Relaxed structures from a DFT study of these cases:
- tricarbonyl(trimethylenemethane)ruthenium adsorbed on a full inhibitor layer of pivalic acid (bound by tBuCOOH + OH* → C5H9O2* + H2O; 2.8 per nm²) on amorphous SiO2 with 4.1 OH per nm²
- the reaction [C5H9O2]* + Ru(tmm)(CO)3 → [C5H9O2]Ru(tmm)(CO)2* + CO (Ru(tmm)(CO)3 = tricarbonyl(trimethylenemethane)ruthenium) at a full inhibitor layer of pivalic acid (bound by tBuCOOH + OH* → C5H9O2* + H2O; 2.8 per nm²) on amorphous SiO2 with 4.1 OH per nm²
- the reaction O-H* + Ru(tmm)(CO)3 → O-Ru(CO)3(tmm·H)* (Ru(tmm)(CO)3 = tricarbonyl(trimethylenemethane)ruthenium) at a full inhibitor layer of pivalic acid (bound by tBuCOOH + OH* → C5H9O2* + H2O; 2.8 per nm²) on amorphous SiO2 with 4.1 OH per nm²
- the reaction Ru(tmm)(CO)3 → Ru(tmm)(CO)2* + CO (Ru(tmm)(CO)3 = tricarbonyl(trimethylenemethane)ruthenium) at a full inhibitor layer of pivalic acid (bound by tBuCOOH + OH* → C5H9O2* + H2O; 2.8 per nm²) on amorphous SiO2 with 4.1 OH per nm²
- tricarbonyl(trimethylenemethane)ruthenium adsorbed on a full inhibitor layer of pivalic acid (bound by tBuCOOH + OH* → C5H9O2* + H2O; 2.8 per nm²), less one molecule per cell, on amorphous SiO2 with 4.1 OH per nm²
- the reaction O-H* + Ru(tmm)(CO)3 → O-Ru(CO)3(tmm·H)* (Ru(tmm)(CO)3 = tricarbonyl(trimethylenemethane)ruthenium) at a full inhibitor layer of pivalic acid (bound by tBuCOOH + OH* → C5H9O2* + H2O; 2.8 per nm²), less one molecule per cell, on amorphous SiO2 with 4.1 OH per nm²
- the reaction [C5H9O2]* + Ru(tmm)(CO)3 → [C5H9O2]Ru(tmm)(CO)2* + CO (Ru(tmm)(CO)3 = tricarbonyl(trimethylenemethane)ruthenium) at a full inhibitor layer of pivalic acid (bound by tBuCOOH + OH* → C5H9O2* + H2O; 2.8 per nm²), less one molecule per cell, on amorphous SiO2 with 4.1 OH per nm²
- the reaction Ru(tmm)(CO)3 → Ru(tmm)(CO)2* + CO (Ru(tmm)(CO)3 = tricarbonyl(trimethylenemethane)ruthenium) at a full inhibitor layer of pivalic acid (bound by tBuCOOH + OH* → C5H9O2* + H2O; 2.8 per nm²), less one molecule per cell, on amorphous SiO2 with 4.1 OH per nm²

They can include metastable forms and reference structures, such as a clean host or a free molecule. Learned potentials proposed many of the starting structures, and made any amorphous part.

A slab (C27H50O67RuSi29), relaxed in r2SCAN+rVV10 with the first 34 atoms held:
174
Lattice="12.0481 0 0 -0.1842 12.0409 0 0 0 30" pbc="T T F"
H 6.495 8.504 6
H 1.397 2.37 6.221
H 5.891 4.253 6.189
H 11.44 11.547 6.236
O 0.269 11.591 6.618
O 0.771 2.226 6.933
O 8.161 3.645 7.092
H 10.633 4.226 7.212
Si 6.606 3.958 7.436
Si 6.571 8.685 7.449
Si 0.771 0.764 7.654
O 7.192 10.182 7.744
H 2.94 4.14 7.884
Si 9.444 3.98 8.027
O 5.941 2.668 8.148
O 7.549 7.546 8.092
O 5.076 8.57 8.086
O 2.237 0.405 8.21
O 6.488 5.182 8.481
O 9.145 0.083 8.704
O 11.695 0.874 8.784
O 9.067 5.368 8.81
O 3.884 10.753 8.875
O 9.703 2.679 8.951
Si 7.654 6.183 8.968
Si 7.948 10.878 9.001
Si 3.326 0.06 9.346
Si 10.2 1.178 9.301
Si 4.285 9.267 9.312
O 8.806 9.659 9.647
O 2.968 8.441 9.835
O 6.863 11.426 10.101
O 5.329 9.28 10.562
O 2.308 11.819 10.685
Si 2.998 4.302 9.334
O 2.967 5.897 9.486
O 4.47 1.169 9.658
Si 5.355 2.522 9.664
O 4.375 3.757 9.983
O 1.794 3.599 10.161
O 7.312 6.451 10.519
Si 2.831 7.031 10.598
O 6.526 2.639 10.8
O 10.339 1.104 10.905
Si 9.199 9.472 11.212
O 1.41 6.801 11.36
O 10.686 9.999 11.455
O 11.736 3.29 11.581
O 4.134 7.034 11.58
Si 1.308 3.32 11.686
O 9.018 7.958 11.732
Si 7.103 11.473 11.715
O 9.045 3.168 11.781
Si 10.464 2.363 11.929
Si 4.978 8.397 11.918
Si 7.604 2.443 11.992
Si 7.679 7.074 11.955
Si 2.009 0.303 12.13
O 7.921 0.864 12.074
O 8.188 10.36 12.093
O 1.975 1.933 12.215
O 0.321 11.815 12.26
O 6.416 7.947 12.508
O 1.729 4.572 12.664
Si 11.46 10.595 12.736
O 5.874 11.269 12.749
Si 1.206 6.108 12.828
O 3.998 9.23 12.894
O 8.001 5.914 13.025
O 0.313 9.344 13.225
O 2.798 11.618 13.198
O 10.757 1.792 13.405
O 7.108 2.802 13.508
O 11.766 6.066 13.509
O 1.96 7.198 13.788
H 4.432 6.135 13.941
Si 3.374 10.308 13.938
O 10.427 11.199 13.855
Si 1.165 8.526 14.326
Si 10.32 0.648 14.439
Si 5.96 11.281 14.406
H 5.192 4.619 14.461
Si 8.604 5.694 14.501
O 9.354 4.278 14.622
O 8.796 1 14.832
Si 7.419 1.845 14.79
C 4.525 5.427 14.766
O 6.231 0.774 14.897
O 9.667 6.881 14.867
O 2.263 9.564 14.875
O 4.546 10.732 14.945
O 1.079 0.541 14.971
H 3.539 5.012 14.972
Si 11.255 6.615 14.968
O 7.208 10.46 14.992
H 7.123 9.495 15.055
O 6.672 7.8 15.425
O 0.055 7.952 15.371
H 9.489 3.951 15.541
O 7.343 5.677 15.573
C 6.409 6.645 15.676
H 4.164 8.073 15.711
O 11.107 0.774 15.898
C 0.404 0.618 15.967
C 5.044 6.118 16.045
O 7.338 2.712 16.178
O 11.445 5.623 16.267
O 1.55 5.023 16.372
C 4.139 7.274 16.448
H 3.116 6.91 16.54
H 2.865 1.38 16.848
H 2.643 11.659 16.811
H 5.735 4.233 16.857
C 0.564 5.415 16.941
O 9.261 3.31 17.132
C 8.186 2.754 17.22
C 5.128 5.081 17.164
C 2.462 0.496 17.345
H 8.279 7.73 17.303
H 7.955 0.091 17.429
C 0.937 0.534 17.382
H 4.12 4.723 17.38
H 4.451 7.695 17.407
H 0.507 10.407 17.433
H 5.783 1.404 17.68
H 0.839 2.673 17.709
O 5.524 10.385 17.765
H 11.492 7.655 18.015
C 0.2 11.285 18.008
H 5.546 5.51 18.079
H 1.209 7.795 18.057
H 9.206 9.807 18.142
H 11.16 11.304 18.056
H 9.428 0.663 18.23
C 0.451 1.759 18.163
H 11.411 1.821 18.176
C 8.342 0.608 18.31
C 8.247 7.349 18.316
H 2.85 0.464 18.366
C 0.477 5.765 18.419
H 8.016 6.295 18.426
C 7.726 2.015 18.462
H 10.38 5.399 18.543
C 0.347 7.297 18.508
C 6.12 9.726 18.482
C 6.206 1.889 18.56
H 5.729 2.862 18.684
H 2.625 5.843 18.732
H 11.368 4.025 19.033
H 1.92 4.253 19.031
H 0.592 11.179 19.022
C 11.295 5.112 19.057
C 1.753 5.326 19.131
C 9.171 9.404 19.148
H 8.082 0.017 19.191
H 0.817 1.706 19.192
C 9.044 7.99 19.311
H 5.963 1.279 19.433
H 0.299 7.582 19.562
C 8.296 2.701 19.703
H 9.382 2.774 19.652
Ru 7.132 8.693 19.744
H 7.89 3.71 19.811
H 9.68 9.979 19.913
H 11.227 5.432 20.1
H 1.674 5.566 20.193
C 5.729 7.487 20.223
O 4.907 6.747 20.521
H 8.023 2.128 20.591
C 8.832 7.546 20.653
H 8.614 6.499 20.825
C 6.883 9.92 21.18
H 9.328 8.068 21.462
O 6.787 10.675 22.037

A slab (C27H50O67RuSi29), relaxed in r2SCAN+rVV10 with the first 34 atoms held:
174
Lattice="12.0481 0 0 -0.1842 12.0409 0 0 0 30" pbc="T T F"
H 6.495 8.504 6
H 1.397 2.37 6.221
H 5.891 4.253 6.189
H 11.44 11.547 6.236
O 0.269 11.591 6.618
O 0.771 2.226 6.933
O 8.161 3.645 7.092
H 10.633 4.226 7.212
Si 6.606 3.958 7.436
Si 6.571 8.685 7.449
Si 0.771 0.764 7.654
O 7.192 10.182 7.744
H 2.94 4.14 7.884
Si 9.444 3.98 8.027
O 5.941 2.668 8.148
O 7.549 7.546 8.092
O 5.076 8.57 8.086
O 2.237 0.405 8.21
O 6.488 5.182 8.481
O 9.145 0.083 8.704
O 11.695 0.874 8.784
O 9.067 5.368 8.81
O 3.884 10.753 8.875
O 9.703 2.679 8.951
Si 7.654 6.183 8.968
Si 7.948 10.878 9.001
Si 3.326 0.06 9.346
Si 10.2 1.178 9.301
Si 4.285 9.267 9.312
O 8.806 9.659 9.647
O 2.968 8.441 9.835
O 6.863 11.426 10.101
O 5.329 9.28 10.562
O 2.308 11.819 10.685
Si 3.009 4.302 9.336
O 2.981 5.895 9.495
O 4.469 1.167 9.66
Si 5.361 2.518 9.666
O 4.388 3.757 9.984
O 1.811 3.583 10.159
O 7.287 6.482 10.498
Si 2.834 7.032 10.605
O 6.529 2.612 10.806
O 10.349 1.108 10.904
Si 9.191 9.479 11.214
O 1.409 6.801 11.353
O 10.668 10.033 11.469
O 11.742 3.288 11.56
O 4.133 7.04 11.595
Si 1.313 3.323 11.683
O 9.019 7.967 11.729
Si 7.098 11.504 11.704
O 9.043 3.179 11.767
Si 10.462 2.378 11.918
Si 7.69 7.057 11.937
Si 4.996 8.389 11.921
Si 7.611 2.445 12.003
Si 2.007 0.296 12.135
O 7.966 0.867 12.078
O 8.139 10.34 12.103
O 1.973 1.928 12.224
O 0.314 11.845 12.369
O 6.433 7.928 12.522
O 1.725 4.577 12.652
O 5.845 11.363 12.715
Si 1.188 6.111 12.824
Si 11.414 10.617 12.779
O 8.069 5.842 12.91
O 4.049 9.266 12.888
O 2.755 11.616 13.249
O 0.272 9.372 13.266
O 10.736 1.839 13.406
O 7.102 2.8 13.509
O 11.727 6.065 13.453
O 1.926 7.208 13.783
O 10.278 11.258 13.777
Si 3.391 10.293 13.954
H 7.837 10.167 14.183
Si 10.303 0.696 14.447
Si 1.132 8.533 14.355
Si 5.952 11.35 14.366
Si 8.524 5.716 14.454
O 9.188 4.276 14.702
Si 7.413 1.92 14.848
O 9.616 6.884 14.794
O 6.249 0.809 14.934
O 8.809 1.091 14.923
Si 11.2 6.601 14.911
O 2.31 9.506 14.87
O 7.19 10.427 14.851
O 4.559 10.789 14.943
H 4.659 5.57 14.992
H 5.416 7.893 15.015
O 7.111 6.034 15.227
O 0.017 7.907 15.358
H 9.398 3.985 15.618
H 2.569 0.967 15.692
O 11.302 0.816 15.752
O 0.001 10.808 15.834
O 1.383 4.795 15.95
H 1.452 2.3 16.05
C 4.449 5.631 16.06
C 5.292 7.973 16.094
O 7.232 2.817 16.213
O 11.351 5.574 16.189
H 3.427 5.992 16.176
C -0.03 11.945 16.224
H 4.305 8.386 16.308
C 2.017 1.477 16.486
H 4.495 4.623 16.479
C 6.833 6.116 16.545
H 6.037 8.675 16.466
H 8.505 8.691 16.62
C 0.517 5.201 16.682
C 5.413 6.596 16.76
H 8.601 11.071 16.891
O 9.243 3.14 17.144
H 2.357 10.899 17.08
C 1.111 0.49 17.243
H 2.749 1.897 17.18
C 8.076 2.851 17.282
O 7.656 5.846 17.387
C 9.118 8.571 17.505
H 5.87 1.22 17.712
H 9.466 7.567 17.711
H 1.86 7.228 17.764
C 9.216 10.949 17.776
C 1.768 11.407 17.843
H 11.749 2.007 17.935
H 0.133 7.558 17.912
C 9.871 9.692 17.964
H 7.374 0.359 18.066
H 5.634 3.65 18.191
H 2.764 4.913 18.183
C 0.661 5.445 18.174
C 5.105 6.712 18.249
H 9.666 11.849 18.176
C 0.328 1.213 18.342
C 0.95 6.954 18.303
H 1.138 10.66 18.331
C 6.698 1.137 18.416
H 4.155 7.232 18.384
C 7.419 2.479 18.596
H 1.687 3.585 18.606
H 10.569 5.657 18.564
O 5.367 10.132 18.594
H 2.453 11.824 18.585
C 1.849 4.656 18.713
H 5.031 5.738 18.728
H 11.187 4.035 18.837
H 5.881 7.279 18.763
C 6.458 9.89 18.844
H 11.74 0.516 18.891
C 11.427 5.094 18.932
C 6.378 3.536 18.98
H 1.028 1.642 19.06
H 6.843 4.501 19.169
C 10.518 9.523 19.228
Ru 8.291 9.612 19.323
H 6.299 0.822 19.382
H 9.245 1.647 19.442
H 1.096 7.194 19.359
H 10.921 8.553 19.486
C 8.489 2.396 19.681
H 11.003 10.375 19.688
H 8.989 3.357 19.803
H 1.984 4.882 19.773
H 5.868 3.201 19.886
H 11.566 5.321 19.992
C 8.043 7.994 20.314
H 8.024 2.122 20.629
C 8.227 10.825 20.795
O 7.937 6.995 20.863
O 8.234 11.552 21.68

A slab (C20H44O64Si29), relaxed in r2SCAN+rVV10 with the first 34 atoms held:
157
Lattice="12.0481 0 0 -0.1842 12.0409 0 0 0 27.5" pbc="T T F"
H 6.495 8.504 6
H 1.397 2.37 6.221
H 5.891 4.253 6.189
H 11.44 11.547 6.235
O 0.269 11.591 6.618
O 0.771 2.226 6.933
O 8.161 3.645 7.092
H 10.633 4.226 7.212
Si 6.606 3.958 7.436
Si 6.571 8.685 7.449
Si 0.771 0.764 7.654
O 7.192 10.182 7.743
H 2.94 4.14 7.884
Si 9.444 3.98 8.027
O 5.941 2.668 8.148
O 7.549 7.546 8.092
O 5.076 8.57 8.086
O 2.237 0.405 8.21
O 6.488 5.182 8.481
O 9.145 0.083 8.704
O 11.695 0.874 8.784
O 9.067 5.368 8.81
O 3.884 10.753 8.875
O 9.703 2.679 8.951
Si 7.654 6.183 8.968
Si 7.948 10.878 9
Si 3.326 0.06 9.347
Si 10.2 1.178 9.301
Si 4.285 9.267 9.312
O 8.806 9.659 9.647
O 2.968 8.441 9.835
O 6.863 11.426 10.101
O 5.329 9.28 10.562
O 2.308 11.819 10.685
Si 2.999 4.302 9.334
O 2.972 5.897 9.486
O 4.471 1.168 9.659
Si 5.355 2.523 9.662
O 4.375 3.756 9.983
O 1.794 3.599 10.16
O 7.311 6.451 10.52
Si 2.834 7.031 10.597
O 6.529 2.644 10.793
O 10.34 1.105 10.905
Si 9.197 9.472 11.213
O 1.412 6.798 11.357
O 10.686 9.995 11.456
O 11.739 3.292 11.584
O 4.133 7.036 11.585
Si 1.311 3.321 11.685
O 9.014 7.959 11.734
Si 7.102 11.476 11.714
O 9.047 3.17 11.778
Si 10.466 2.365 11.928
Si 4.978 8.4 11.92
Si 7.604 2.45 11.987
Si 7.676 7.073 11.958
Si 2.008 0.302 12.13
O 7.915 0.869 12.073
O 8.189 10.365 12.092
O 1.974 1.932 12.216
O 0.321 11.813 12.262
O 6.414 7.948 12.512
O 1.741 4.571 12.663
Si 11.457 10.594 12.738
O 5.87 11.268 12.744
Si 1.217 6.107 12.825
O 4 9.235 12.898
O 7.993 5.912 13.029
O 0.309 9.343 13.232
O 2.796 11.622 13.201
O 10.756 1.792 13.404
O 7.102 2.818 13.498
O 11.779 6.059 13.506
O 1.97 7.2 13.784
Si 3.373 10.312 13.941
O 10.418 11.2 13.85
H 4.529 6.035 14.011
Si 1.169 8.524 14.325
Si 10.303 0.648 14.432
Si 5.954 11.292 14.399
Si 8.61 5.698 14.501
O 9.357 4.279 14.62
H 5.195 4.539 14.686
O 8.779 1.008 14.814
Si 7.404 1.857 14.777
O 9.677 6.886 14.841
O 6.211 0.791 14.876
C 4.565 5.403 14.901
O 2.263 9.567 14.877
O 1.059 0.508 14.992
Si 11.26 6.613 14.957
O 7.203 10.489 14.999
O 4.545 10.738 14.952
H 3.553 5.06 15.115
H 7.135 9.525 15.096
O 0.066 7.942 15.372
H 9.491 3.942 15.534
O 6.748 7.828 15.466
O 7.368 5.688 15.593
H 4.152 8.055 15.598
C 6.463 6.68 15.72
O 11.081 0.774 15.897
C 0.374 0.611 15.979
C 5.095 6.182 16.123
O 7.326 2.714 16.172
O 11.428 5.617 16.258
C 4.195 7.368 16.438
O 1.549 5.115 16.476
H 3.187 7.006 16.644
H 2.635 11.745 16.834
H 2.792 1.465 16.894
C 0.516 5.461 16.989
O 9.271 3.231 17.129
H 5.833 4.389 17.085
C 8.19 2.69 17.206
H 7.694 0.023 17.269
C 5.19 5.234 17.318
H 4.56 7.925 17.304
C 0.892 0.543 17.401
C 2.419 0.56 17.377
H 0.564 10.409 17.431
H 4.19 4.855 17.542
H 5.698 1.552 17.688
H 0.702 2.673 17.742
H 9.267 0.414 17.977
H 11.376 7.699 18.015
H 11.16 11.228 18.031
C 0.201 11.264 18.006
C 8.189 0.454 18.141
H 1.09 7.833 18.116
C 0.353 1.739 18.189
H 11.312 1.755 18.196
H 5.575 5.744 18.206
H 2.798 0.53 18.401
C 7.724 1.901 18.416
H 10.23 5.495 18.484
C 0.338 5.807 18.46
C 0.213 7.34 18.541
C 6.204 1.918 18.582
H 5.835 2.921 18.801
H 2.467 5.858 18.877
H 11.154 4.079 18.966
C 11.116 5.166 19.025
H 0.576 11.17 19.028
H 7.758 11.881 19.01
H 0.717 1.694 19.218
H 1.727 4.281 19.152
C 1.57 5.357 19.24
H 5.935 1.269 19.417
H 9.496 2.376 19.583
H 0.132 7.627 19.592
C 8.412 2.439 19.67
H 8.146 3.483 19.847
H 11.012 5.451 20.075
H 1.44 5.602 20.296
H 8.098 1.852 20.535

A slab (C20H44O64Si29), relaxed in r2SCAN+rVV10 with the first 34 atoms held:
157
Lattice="12.0481 0 0 -0.1842 12.0409 0 0 0 27.5" pbc="T T F"
H 6.495 8.504 6
H 1.397 2.37 6.221
H 5.891 4.253 6.189
H 11.44 11.547 6.235
O 0.269 11.591 6.618
O 0.771 2.226 6.933
O 8.161 3.645 7.092
H 10.633 4.226 7.212
Si 6.606 3.958 7.436
Si 6.571 8.685 7.449
Si 0.771 0.764 7.654
O 7.192 10.182 7.743
H 2.94 4.14 7.884
Si 9.444 3.98 8.027
O 5.941 2.668 8.148
O 7.549 7.546 8.092
O 5.076 8.57 8.086
O 2.237 0.405 8.21
O 6.488 5.182 8.481
O 9.145 0.083 8.704
O 11.695 0.874 8.784
O 9.067 5.368 8.81
O 3.884 10.753 8.875
O 9.703 2.679 8.951
Si 7.654 6.183 8.968
Si 7.948 10.878 9
Si 3.326 0.06 9.347
Si 10.2 1.178 9.301
Si 4.285 9.267 9.312
O 8.806 9.659 9.647
O 2.968 8.441 9.835
O 6.863 11.426 10.101
O 5.329 9.28 10.562
O 2.308 11.819 10.685
Si 3.001 4.299 9.337
O 2.967 5.892 9.496
O 4.471 1.167 9.658
Si 5.357 2.521 9.662
O 4.382 3.757 9.983
O 1.805 3.579 10.162
O 7.294 6.466 10.508
Si 2.832 7.032 10.603
O 6.538 2.63 10.786
O 10.34 1.104 10.905
Si 9.186 9.477 11.218
O 1.408 6.805 11.36
O 10.665 10.006 11.494
O 11.743 3.28 11.576
O 4.132 7.039 11.59
Si 1.315 3.31 11.688
O 9.005 7.966 11.732
Si 7.092 11.502 11.703
O 9.051 3.174 11.787
Si 10.467 2.364 11.929
Si 7.675 7.061 11.947
Si 4.985 8.394 11.925
Si 7.607 2.452 11.988
Si 2 0.289 12.134
O 7.945 0.872 12.065
O 8.149 10.354 12.109
O 1.974 1.921 12.23
O 0.3 11.828 12.266
O 6.422 7.939 12.523
O 1.726 4.57 12.655
O 5.838 11.344 12.712
Si 1.197 6.102 12.824
Si 11.442 10.616 12.773
O 4.033 9.244 12.911
O 8.037 5.88 12.968
O 2.767 11.587 13.209
O 0.306 9.381 13.28
O 10.754 1.806 13.414
O 7.074 2.811 13.484
O 11.746 6.069 13.479
O 1.95 7.186 13.79
O 10.354 11.222 13.849
Si 3.375 10.294 13.963
H 7.826 10.16 14.223
Si 1.162 8.513 14.346
Si 10.279 0.678 14.449
Si 5.934 11.339 14.362
Si 8.527 5.758 14.501
O 9.187 4.312 14.709
O 8.755 1.042 14.829
Si 7.381 1.901 14.799
O 9.642 6.911 14.827
O 6.202 0.812 14.911
Si 11.223 6.607 14.938
O 2.302 9.505 14.902
O 7.163 10.425 14.87
O 4.546 10.779 14.953
O 0.977 0.133 15.078
H 4.639 5.587 15.281
O 7.151 6.102 15.338
H 5.452 7.959 15.279
O 0.043 7.925 15.371
H 9.394 3.99 15.616
O 11.06 0.793 15.909
C 0.316 0.463 16.033
O 7.27 2.79 16.171
O 1.383 4.693 16.175
O 11.378 5.582 16.208
C 4.512 5.646 16.362
C 5.352 8 16.363
H 3.502 6.004 16.559
H 4.355 8.377 16.603
H 2.908 0.583 16.738
C 6.92 6.096 16.668
H 6.087 8.713 16.741
H 4.597 4.638 16.776
C 0.488 5.185 16.809
C 5.53 6.611 16.988
H 2.195 2.171 17.05
O 9.287 3.111 17.089
C 8.133 2.775 17.219
H 1.469 10.521 17.225
C 0.855 0.495 17.449
C 2.247 1.139 17.404
H 7.035 0.331 17.548
O 7.742 5.704 17.462
H 5.46 2.256 17.826
H 1.74 7.268 17.931
H 11.868 10.567 17.879
C 0.793 11.064 17.886
H 11.773 2.258 18.03
H 0.001 7.593 17.98
H 8.67 0.388 18.23
C 0.515 5.488 18.3
C 7.636 0.705 18.378
H 2.678 1.138 18.408
C 11.977 1.251 18.395
C 0.801 6.998 18.421
H 11.018 0.743 18.5
C 7.534 2.24 18.5
H 2.604 4.916 18.494
H 10.405 5.748 18.514
C 5.344 6.698 18.5
C 6.066 2.643 18.645
H 5.966 3.728 18.669
H 4.345 7.078 18.72
H 1.469 3.629 18.897
H 10.962 4.12 18.864
H 6.077 7.372 18.946
H 1.188 11.025 18.903
C 1.644 4.703 18.963
C 11.217 5.175 18.959
H 5.453 5.725 18.979
H 7.263 0.254 19.3
H 0.391 1.321 19.383
H 0.881 7.253 19.48
H 5.677 2.242 19.583
H 9.392 2.414 19.611
C 8.354 2.738 19.687
H 8.341 3.828 19.732
H 1.702 4.976 20.018
H 11.278 5.419 20.022
H 7.933 2.341 20.612

A slab (C27H50O67RuSi29), relaxed in r2SCAN+rVV10 with the first 34 atoms held:
174
Lattice="12.0481 0 0 -0.1842 12.0409 0 0 0 30" pbc="T T F"
H 6.495 8.504 6
H 1.397 2.37 6.221
H 5.891 4.253 6.189
H 11.44 11.547 6.235
O 0.269 11.591 6.618
O 0.771 2.226 6.933
O 8.161 3.645 7.092
H 10.633 4.226 7.212
Si 6.606 3.958 7.436
Si 6.571 8.685 7.449
Si 0.771 0.764 7.654
O 7.192 10.182 7.744
H 2.94 4.14 7.884
Si 9.444 3.98 8.027
O 5.941 2.668 8.148
O 7.549 7.546 8.092
O 5.076 8.57 8.086
O 2.237 0.405 8.21
O 6.488 5.182 8.481
O 9.145 0.083 8.704
O 11.695 0.874 8.784
O 9.067 5.368 8.81
O 3.884 10.753 8.875
O 9.703 2.679 8.951
Si 7.654 6.183 8.968
Si 7.948 10.878 9.001
Si 3.326 0.06 9.346
Si 10.2 1.178 9.301
Si 4.285 9.267 9.312
O 8.806 9.659 9.647
O 2.968 8.441 9.835
O 6.863 11.426 10.101
O 5.329 9.28 10.562
O 2.308 11.819 10.685
Si 3.015 4.307 9.328
O 3.044 5.9 9.475
O 4.475 1.16 9.66
Si 5.362 2.514 9.67
O 4.373 3.739 9.989
O 1.789 3.626 10.144
O 7.267 6.5 10.485
Si 2.856 7.028 10.584
O 6.5 2.633 10.84
O 10.316 1.101 10.905
Si 9.211 9.474 11.201
O 1.399 6.779 11.264
O 10.698 10.009 11.419
O 11.709 3.288 11.523
O 4.122 7.058 11.613
Si 1.278 3.328 11.652
O 9.035 7.959 11.714
Si 7.101 11.458 11.745
O 9.012 3.164 11.777
Si 10.437 2.377 11.907
Si 7.698 7.067 11.918
Si 5 8.405 11.94
Si 7.58 2.436 12.036
Si 1.973 0.317 12.103
O 7.902 0.86 12.089
O 8.202 10.351 12.092
O 1.955 1.95 12.201
O 0.27 11.882 12.219
O 6.438 7.916 12.523
O 1.662 4.576 12.647
Si 1.128 6.113 12.723
Si 11.437 10.643 12.703
O 8.118 5.816 12.831
O 4.054 9.272 12.923
O 5.959 11.227 12.88
O 0.29 9.405 13.216
O 2.701 11.6 13.187
O 11.645 6.119 13.302
O 10.749 1.843 13.396
O 7.119 2.798 13.57
O 1.863 7.178 13.711
O 10.348 11.258 13.754
Si 3.321 10.313 13.937
H 4.824 6.318 14.243
Si 8.571 5.553 14.347
Si 1.107 8.512 14.281
Si 10.294 0.684 14.4
O 9.345 4.16 14.511
Si 5.911 11.295 14.547
H 4.988 4.001 14.79
Si 11.191 6.559 14.81
O 9.586 6.745 14.832
O 2.268 9.462 14.846
O 8.779 0.991 14.85
Si 7.417 1.865 14.885
O 6.196 0.832 14.968
O 4.388 10.902 14.968
O 7.119 5.646 15.094
O 0.73 11.817 15.126
H 9.047 9.109 15.221
C 4.67 6.672 15.262
O -0.048 7.907 15.273
H 9.577 3.847 15.42
H 3.613 6.89 15.391
H 5.244 7.595 15.377
O 6.887 10.378 15.392
H 3.479 4.309 15.661
O 11.126 0.835 15.834
C 4.561 4.238 15.766
H 9.325 10.744 15.804
C 0.338 0.384 15.997
O 11.58 5.448 15.952
C 9.409 9.697 16.056
H 2.611 1.727 16.236
H 10.464 9.463 16.23
C 6.595 5.524 16.318
C 5.089 5.595 16.275
O 7.375 2.663 16.352
H 4.793 3.428 16.458
O 1.68 5.488 16.541
H 1.265 2.813 16.628
H 7.836 7.63 16.631
C 0.536 5.674 16.85
C 1.865 1.977 16.993
O 9.461 3.236 16.955
H 2.409 11.369 16.987
C 4.753 9.267 17.166
C 0.988 0.752 17.316
C 8.315 2.984 17.271
O 7.287 5.399 17.301
O 3.688 8.874 17.27
C 8.672 9.446 17.319
C 7.86 8.305 17.471
Ru 6.469 10.083 17.451
H 3.521 6.197 17.602
H 10.541 7.441 17.639
C 5.525 11.749 17.624
C 4.559 5.895 17.677
O 5.019 0.592 17.833
C 1.684 11.622 17.758
H 2.388 2.3 17.897
H 10.006 5.776 17.886
H 9.121 11.421 17.944
H 0.908 8.111 18.015
H 1.081 10.734 17.962
H 11.351 1.898 18.068
H 5.776 2.731 18.248
C 0.088 6.107 18.238
H 5.136 6.687 18.159
C 8.613 10.51 18.23
H 4.607 5.013 18.311
C 10.678 6.55 18.254
C 12.014 1.097 18.393
H 7.707 7.839 18.438
H 11.406 0.223 18.643
H 7.695 0.732 18.625
C 7.897 2.902 18.744
C 0.983 7.263 18.698
H 2.216 11.893 18.673
H 11.78 4.031 18.794
H 2.027 6.963 18.755
H 9.326 1.286 19.029
C 6.417 3.155 19.014
H 6.234 4.222 19.071
C 0.309 4.886 19.145
C 8.264 1.476 19.176
H 1.365 4.61 19.159
H 0.485 1.414 19.3
H 8.526 4.901 19.298
H 10.386 6.807 19.275
C 6.181 9.749 19.258
H 8.509 10.353 19.297
H 9.795 3.677 19.477
C 8.73 3.871 19.581
H 0.661 7.589 19.69
H 6.147 2.701 19.97
H 8.037 1.363 20.238
H -0.009 5.125 20.162
O 5.983 9.547 20.368
H 8.456 3.737 20.63
